Relaxed structures from a DFT study of W(NtBu)2(NMe2)2 adsorbed on bare Ge(100), with buckled dimers (p(2×2))

They can include metastable forms and reference structures, such as a clean host or a free molecule. Learned potentials proposed many of the starting structures, and made any amorphous part.

A slab (C12Ge112H62N4W), relaxed in r2SCAN+rVV10 with the first 64 atoms held:
191
Lattice="15.9997 0 0 0 15.9997 0 0 0 34" pbc="T T F"
H 0.804 2.013 5
H 3.196 1.987 5
H 4.804 1.987 5
H 7.196 2.013 5
H 8.804 2.013 5
H 11.196 1.987 5
H 12.804 1.987 5
H 15.196 2.013 5
H 0.8 6.009 5.007
H 3.2 5.991 5.007
H 4.8 5.991 5.007
H 7.199 6.009 5.007
H 8.8 6.009 5.007
H 11.199 5.991 5.007
H 12.8 5.991 5.007
H 15.199 6.009 5.007
H 0.804 10.013 5
H 3.196 9.987 5
H 4.804 9.987 5
H 7.196 10.013 5
H 8.804 10.013 5
H 11.196 9.987 5
H 12.804 9.987 5
H 15.196 10.013 5
H 0.8 14.009 5.007
H 3.2 13.991 5.007
H 4.8 13.991 5.007
H 7.199 14.009 5.007
H 8.8 14.009 5.007
H 11.199 13.991 5.007
H 12.8 13.991 5.007
H 15.199 14.009 5.007
Ge 2 2 5.938
Ge 6 2 5.938
Ge 10 2 5.938
Ge 14 2 5.938
Ge 2 6 5.938
Ge 6 6 5.938
Ge 10 6 5.938
Ge 14 6 5.938
Ge 2 10 5.938
Ge 6 10 5.938
Ge 10 10 5.938
Ge 14 10 5.938
Ge 2 14 5.938
Ge 6 14 5.938
Ge 10 14 5.938
Ge 14 14 5.938
Ge 2 0 7.353
Ge 6 0 7.353
Ge 10 0 7.353
Ge 14 0 7.353
Ge 2 4 7.353
Ge 6 4 7.353
Ge 10 4 7.353
Ge 14 4 7.353
Ge 2 8 7.353
Ge 6 8 7.353
Ge 10 8 7.353
Ge 14 8 7.353
Ge 2 12 7.353
Ge 6 12 7.353
Ge 10 12 7.353
Ge 14 12 7.353
Ge 0 0.008 8.764
Ge 7.997 0.006 8.757
Ge 12.004 0.042 8.763
Ge 4 0.057 8.764
Ge -0.001 3.938 8.763
Ge 7.997 3.943 8.754
Ge 3.999 3.981 8.767
Ge 12.004 3.988 8.767
Ge 8 8.022 8.765
Ge 15.997 8.027 8.767
Ge 4.002 8.062 8.758
Ge 12 8.074 8.762
Ge 7.996 11.931 8.756
Ge 4.005 11.984 8.755
Ge 12.005 11.985 8.763
Ge 15.995 11.95 8.77
Ge 0.002 5.973 10.078
Ge 4 6.031 10.081
Ge 7.998 5.971 10.077
Ge 12.002 6.038 10.08
Ge 4.003 14.02 10.079
Ge 7.998 13.961 10.072
Ge 12.026 14.02 10.101
Ge 15.983 13.982 10.106
Ge 7.984 1.974 10.243
Ge 0.006 1.968 10.265
Ge 3.989 2.021 10.277
Ge 12.013 2.015 10.259
Ge 4.005 10.028 10.257
Ge 8.013 9.974 10.278
Ge 11.998 10.033 10.277
Ge 15.981 9.984 10.279
Ge 9.998 13.897 11.422
Ge 2.01 13.991 11.448
Ge 2 6.002 11.471
Ge 6.001 5.997 11.47
Ge 9.998 6.008 11.466
Ge 14.004 6.018 11.472
Ge 14.003 13.933 11.52
Ge 6.005 13.978 11.467
Ge 6 1.995 11.726
Ge 9.992 2.024 11.679
Ge 14.009 2.01 11.738
Ge 2.006 10.014 11.703
Ge 6.002 10.001 11.722
Ge 1.99 1.98 11.75
Ge 10.002 10.043 11.751
Ge 13.987 10.066 11.754
Ge 9.96 15.877 12.904
Ge 2.141 7.935 13.046
Ge 13.858 7.952 13.047
Ge 1.845 12.085 13.042
Ge 2.113 15.847 13.028
Ge 1.871 4.089 13.069
Ge 6.13 4.082 13.065
Ge 9.872 4.091 13.058
Ge 14.136 4.108 13.074
Ge 5.875 7.913 13.06
Ge 10.127 7.93 13.054
Ge 6.127 12.076 13.079
Ge 10.033 12.12 13.105
Ge 5.851 15.902 13.056
Ge 14.011 15.891 13.072
Ge 13.978 12.119 13.156
Ge 11.999 5.007 13.848
Ge 15.996 7.083 13.826
Ge 3.982 12.967 13.833
Ge 7.932 14.914 13.847
Ge 4.002 4.988 13.851
Ge 8.007 7.019 13.854
Ge 0.06 14.983 14.148
Ge 11.933 14.987 14.088
Ge 8.053 12.55 14.631
Ge 3.99 15.358 14.638
Ge 8.002 4.621 14.674
Ge 0.01 4.714 14.663
Ge 4 7.379 14.667
Ge 11.998 7.39 14.664
Ge 11.978 12.509 14.654
Ge 15.969 12.492 14.664
H 12.418 1.931 14.791
H 10.679 1.645 14.969
H 15.715 1.85 14.98
H 1.399 1.417 15.328
C 11.65 1.543 15.465
C 0.374 1.379 15.713
N 11.907 0.125 15.789
N 15.967 15.976 15.937
H 9.869 15.858 16.247
H 11.65 2.136 16.383
W 13.908 15.873 16.47
H 0.315 1.942 16.646
H 1.912 15.481 16.603
C 10.846 15.64 16.694
H 10.942 14.565 16.829
C 0.875 15.363 16.934
H 0.647 14.302 17.031
H 13.902 11.695 17.187
N 13.812 14.351 17.319
H 12.995 3.73 17.517
H 14.761 3.738 17.522
N 13.914 1.212 17.587
H 10.91 0.144 17.662
H 15.453 12.269 17.803
H 11.748 12.763 17.941
H 0.753 15.858 17.901
C 13.877 3.558 18.136
C 14.403 12.124 18.055
C 13.741 13.447 18.45
C 13.881 2.131 18.698
C 12.269 13.198 18.795
H 11.723 2.065 18.911
H 14.333 11.423 18.89
H 0.033 2.112 18.992
H 13.869 4.282 18.953
H 11.775 14.126 19.087
H 15.507 14.269 19.411
C 12.612 1.883 19.517
C 15.126 1.919 19.567
H 12.211 12.498 19.63
C 14.461 14.068 19.648
H 12.58 0.856 19.884
H 13.98 15.002 19.94
H 15.164 0.901 19.951
H 12.583 2.56 20.373
H 15.106 2.611 20.411
H 14.425 13.381 20.496

A slab (C12Ge112H62N4W), relaxed in r2SCAN+rVV10 with the first 64 atoms held:
191
Lattice="15.9997 0 0 0 15.9997 0 0 0 34" pbc="T T F"
H 0.804 2.013 5
H 3.196 1.987 5
H 4.804 1.987 5
H 7.196 2.013 5
H 8.804 2.013 5
H 11.196 1.987 5
H 12.804 1.987 5
H 15.196 2.013 5
H 0.8 6.009 5.007
H 3.2 5.991 5.007
H 4.8 5.991 5.007
H 7.199 6.009 5.007
H 8.8 6.009 5.007
H 11.199 5.991 5.007
H 12.8 5.991 5.007
H 15.199 6.009 5.007
H 0.804 10.013 5
H 3.196 9.987 5
H 4.804 9.987 5
H 7.196 10.013 5
H 8.804 10.013 5
H 11.196 9.987 5
H 12.804 9.987 5
H 15.196 10.013 5
H 0.8 14.009 5.007
H 3.2 13.991 5.007
H 4.8 13.991 5.007
H 7.199 14.009 5.007
H 8.8 14.009 5.007
H 11.199 13.991 5.007
H 12.8 13.991 5.007
H 15.199 14.009 5.007
Ge 2 2 5.938
Ge 6 2 5.938
Ge 10 2 5.938
Ge 14 2 5.938
Ge 2 6 5.938
Ge 6 6 5.938
Ge 10 6 5.938
Ge 14 6 5.938
Ge 2 10 5.938
Ge 6 10 5.938
Ge 10 10 5.938
Ge 14 10 5.938
Ge 2 14 5.938
Ge 6 14 5.938
Ge 10 14 5.938
Ge 14 14 5.938
Ge 2 0 7.353
Ge 6 0 7.353
Ge 10 0 7.353
Ge 14 0 7.353
Ge 2 4 7.353
Ge 6 4 7.353
Ge 10 4 7.353
Ge 14 4 7.353
Ge 2 8 7.353
Ge 6 8 7.353
Ge 10 8 7.353
Ge 14 8 7.353
Ge 2 12 7.353
Ge 6 12 7.353
Ge 10 12 7.353
Ge 14 12 7.353
Ge 15.987 8.025 8.749
Ge 7.996 0.02 8.774
Ge 15.996 0.012 8.759
Ge 4.008 0.055 8.754
Ge 12.001 0.067 8.766
Ge 7.998 3.936 8.767
Ge 4.008 3.983 8.75
Ge 12.003 3.994 8.768
Ge 15.996 3.951 8.761
Ge 7.996 7.995 8.77
Ge 4.01 8.066 8.75
Ge 12.003 8.052 8.772
Ge 8 11.931 8.761
Ge 15.996 11.936 8.762
Ge 4 11.985 8.761
Ge 12.002 11.979 8.769
Ge 4.03 6.029 10.048
Ge 7.977 5.954 10.111
Ge 12.014 6.024 10.114
Ge 15.973 5.995 10.066
Ge 0.001 13.968 10.082
Ge 4.001 14.03 10.082
Ge 8 13.964 10.082
Ge 12 14.031 10.083
Ge 4.031 2.018 10.244
Ge 0.001 1.972 10.251
Ge 7.988 1.981 10.292
Ge 12.001 2.038 10.274
Ge 3.994 10.029 10.259
Ge 7.997 9.961 10.261
Ge 12.007 10.018 10.282
Ge 15.986 9.972 10.264
Ge 2.009 6.059 11.342
Ge 5.979 5.944 11.511
Ge 9.995 5.991 11.471
Ge 14.011 6.025 11.521
Ge 2 14.001 11.475
Ge 6 13.992 11.473
Ge 10 13.997 11.473
Ge 14 13.997 11.472
Ge 2.026 1.979 11.662
Ge 10 2.006 11.74
Ge 14.01 1.999 11.731
Ge 1.988 9.99 11.708
Ge 5.996 9.983 11.717
Ge 9.995 9.993 11.725
Ge 5.987 2.028 11.776
Ge 14.003 9.975 11.761
Ge 1.945 4.14 12.798
Ge 2.13 7.879 12.971
Ge 5.856 7.894 13.045
Ge 9.858 4.093 13.081
Ge 14.107 4.079 13.094
Ge 10.102 7.903 13.057
Ge 13.906 7.89 13.136
Ge 1.869 12.072 13.054
Ge 6.135 12.067 13.059
Ge 9.873 12.08 13.065
Ge 14.132 12.082 13.068
Ge 2.138 15.925 13.064
Ge 5.87 15.909 13.066
Ge 10.128 15.912 13.069
Ge 13.872 15.912 13.067
Ge 6.034 4.111 13.172
Ge 4.002 12.955 13.842
Ge 11.98 5.009 13.897
Ge 7.975 7.002 13.855
Ge 12.002 12.981 13.855
Ge 0.008 15.025 13.852
Ge 7.999 15.008 13.855
Ge 3.841 4.945 14.122
Ge 0.08 7.08 14.068
Ge 0.164 4.622 14.382
Ge 3.953 7.454 14.616
Ge 7.989 4.629 14.693
Ge 11.958 7.398 14.67
Ge 0.008 12.633 14.669
Ge 8.001 12.616 14.674
Ge 4.004 15.339 14.669
Ge 12 15.372 14.677
H 1.986 2.732 15.389
H 3.708 2.287 15.484
H 0.11 9.379 15.936
C 2.906 2.864 15.957
N 3.284 4.296 16.015
H 1.797 8.807 15.97
N 0.334 7.282 16.103
H 5.272 3.698 16.438
H 14.333 7.92 16.405
C 0.802 8.658 16.386
H 14.57 6.159 16.454
W 1.685 5.629 16.707
C 15.003 7.12 16.735
C 4.519 4.387 16.834
H 4.909 5.402 16.794
H 2.752 2.482 16.97
H 14.861 2.744 17.537
H 0.834 8.832 17.463
H 4.593 8.501 17.619
N 0.743 4.576 17.721
N 2.674 6.652 17.741
H 0.412 1.934 17.792
H 15.098 7.164 17.823
H 4.306 4.122 17.872
H 3.092 9.353 17.986
C 15.634 2.527 18.276
C 3.85 8.685 18.396
C 0.221 3.831 18.835
H 14.313 4.865 18.815
H 5.162 6.356 18.847
C 3.23 7.363 18.864
H 15.195 1.936 19.083
H 4.332 9.186 19.238
H 2.144 2.959 19.335
H 1.308 8.208 19.443
C 15.122 4.652 19.515
C 4.319 6.504 19.522
C 1.35 3.527 19.823
H 3.924 5.53 19.812
H 15.522 5.598 19.885
C 2.117 7.627 19.887
H 1.776 4.45 20.215
H 1.703 6.687 20.255
H 14.711 4.095 20.359
H 4.685 7.012 20.416
H 0.969 2.937 20.659
H 2.515 8.187 20.735

A slab (Ge112H32), relaxed in r2SCAN+rVV10 with the first 64 atoms held:
144
Lattice="15.9997 0 0 0 15.9997 0 0 0 27" pbc="T T F"
H 0.804 2.013 5
H 3.196 1.987 5
H 4.804 1.987 5
H 7.196 2.013 5
H 8.804 2.013 5
H 11.196 1.987 5
H 12.804 1.987 5
H 15.196 2.013 5
H 0.8 6.009 5.007
H 3.2 5.991 5.007
H 4.8 5.991 5.007
H 7.199 6.009 5.007
H 8.8 6.009 5.007
H 11.199 5.991 5.007
H 12.8 5.991 5.007
H 15.199 6.009 5.007
H 0.804 10.013 5
H 3.196 9.987 5
H 4.804 9.987 5
H 7.196 10.013 5
H 8.804 10.013 5
H 11.196 9.987 5
H 12.804 9.987 5
H 15.196 10.013 5
H 0.8 14.009 5.007
H 3.2 13.991 5.007
H 4.8 13.991 5.007
H 7.199 14.009 5.007
H 8.8 14.009 5.007
H 11.199 13.991 5.007
H 12.8 13.991 5.007
H 15.199 14.009 5.007
Ge 2 2 5.938
Ge 6 2 5.938
Ge 10 2 5.938
Ge 14 2 5.938
Ge 2 6 5.938
Ge 6 6 5.938
Ge 10 6 5.938
Ge 14 6 5.938
Ge 2 10 5.938
Ge 6 10 5.938
Ge 10 10 5.938
Ge 14 10 5.938
Ge 2 14 5.938
Ge 6 14 5.938
Ge 10 14 5.938
Ge 14 14 5.938
Ge 2 0 7.353
Ge 6 0 7.353
Ge 10 0 7.353
Ge 14 0 7.353
Ge 2 4 7.353
Ge 6 4 7.353
Ge 10 4 7.353
Ge 14 4 7.353
Ge 2 8 7.353
Ge 6 8 7.353
Ge 10 8 7.353
Ge 14 8 7.353
Ge 2 12 7.353
Ge 6 12 7.353
Ge 10 12 7.353
Ge 14 12 7.353
Ge 0.003 0.013 8.757
Ge 7.997 0.014 8.757
Ge 12 0.045 8.759
Ge 4 0.062 8.763
Ge 0.001 3.942 8.759
Ge 7.999 3.942 8.759
Ge 4 3.986 8.766
Ge 12 3.991 8.763
Ge -0.001 8.021 8.766
Ge 8.001 8.022 8.766
Ge 4 8.064 8.76
Ge 12 8.069 8.763
Ge -0.001 11.94 8.764
Ge 8.001 11.941 8.765
Ge 4 11.988 8.765
Ge 12 11.976 8.761
Ge 0.001 5.971 10.079
Ge 4 6.033 10.082
Ge 8 5.972 10.079
Ge 12 6.036 10.084
Ge 0.002 13.978 10.082
Ge 4.002 14.033 10.089
Ge 8.001 13.98 10.082
Ge 12.001 14.016 10.086
Ge 12 2.016 10.249
Ge 0.011 1.97 10.256
Ge 4 2.025 10.271
Ge 7.989 1.97 10.256
Ge 4 10.027 10.267
Ge 8.013 9.976 10.279
Ge 12 10.025 10.28
Ge 15.986 9.976 10.279
Ge 2 5.997 11.47
Ge 6.001 5.997 11.469
Ge 9.997 6 11.471
Ge 14.003 5.999 11.471
Ge 9.998 13.925 11.465
Ge 14.005 13.925 11.465
Ge 2.001 13.986 11.475
Ge 6.002 13.987 11.477
Ge 1.998 1.996 11.734
Ge 6.001 1.996 11.734
Ge 9.999 2.022 11.7
Ge 14 2.022 11.701
Ge 1.998 9.992 11.724
Ge 6.002 9.992 11.724
Ge 10.005 10.027 11.756
Ge 13.995 10.027 11.756
Ge 9.982 15.926 13.037
Ge 14.01 15.926 13.037
Ge 1.869 4.085 13.066
Ge 6.131 4.086 13.066
Ge 9.867 4.089 13.069
Ge 14.133 4.088 13.069
Ge 2.127 7.908 13.065
Ge 5.872 7.908 13.065
Ge 10.131 7.918 13.06
Ge 13.868 7.918 13.061
Ge 1.867 12.07 13.07
Ge 6.133 12.07 13.071
Ge 9.994 12.111 13.116
Ge 14.006 12.111 13.116
Ge 2.143 15.904 13.07
Ge 5.851 15.906 13.072
Ge 4 4.985 13.85
Ge 11.999 4.984 13.85
Ge 8.005 7.015 13.852
Ge 15.994 7.015 13.852
Ge 4 12.968 13.85
Ge 11.995 14.81 13.859
Ge 0.062 14.905 13.864
Ge 7.931 14.905 13.865
Ge 12 12.469 14.622
Ge 0.003 4.621 14.685
Ge 7.997 4.621 14.684
Ge 3.999 7.373 14.678
Ge 11.999 7.371 14.674
Ge 8.034 12.54 14.664
Ge 15.966 12.541 14.664
Ge 3.997 15.359 14.686

The free adsorbate (C12H30N4W), relaxed in r2SCAN+rVV10:
47
C12H30N4W
W 0.048 0.05 -0.776
C -1.627 -2.754 1.396
C -0.146 -2.493 1.097
C 0.521 -3.78 0.594
C 0.563 -2.002 2.363
N -0.051 -1.499 0.066
H -2.141 -3.093 0.495
H -2.106 -1.836 1.74
H -1.735 -3.519 2.168
H 1.574 -3.597 0.373
H 0.455 -4.568 1.347
H 0.033 -4.127 -0.318
H 0.09 -1.088 2.726
H 1.61 -1.783 2.147
H 0.518 -2.756 3.151
C 1.3 2.157 2.2
C 0.021 2.361 1.381
C -1.208 2.023 2.232
C -0.064 3.814 0.9
N 0.056 1.5 0.231
H 1.369 1.122 2.537
H 2.177 2.377 1.589
H 1.308 2.814 3.073
H -2.119 2.147 1.643
H -1.157 0.986 2.568
H -1.264 2.674 3.107
H 0.799 4.058 0.279
H -0.087 4.501 1.749
H -0.968 3.964 0.307
C 2.489 1.237 -2.127
N 1.729 0.048 -1.794
C 2.36 -1.154 -2.304
H 2.558 1.37 -3.216
H 2.021 2.122 -1.701
H 3.515 1.163 -1.74
H 2.428 -1.13 -3.4
H 1.794 -2.037 -2.014
H 3.383 -1.253 -1.913
C -2.23 -0.981 -2.485
N -1.529 0.166 -1.942
C -2.13 1.414 -2.371
H -1.787 -1.907 -2.123
H -2.193 -0.985 -3.583
H -3.29 -0.964 -2.191
H -1.613 2.262 -1.925
H -3.188 1.457 -2.076
H -2.089 1.519 -3.463
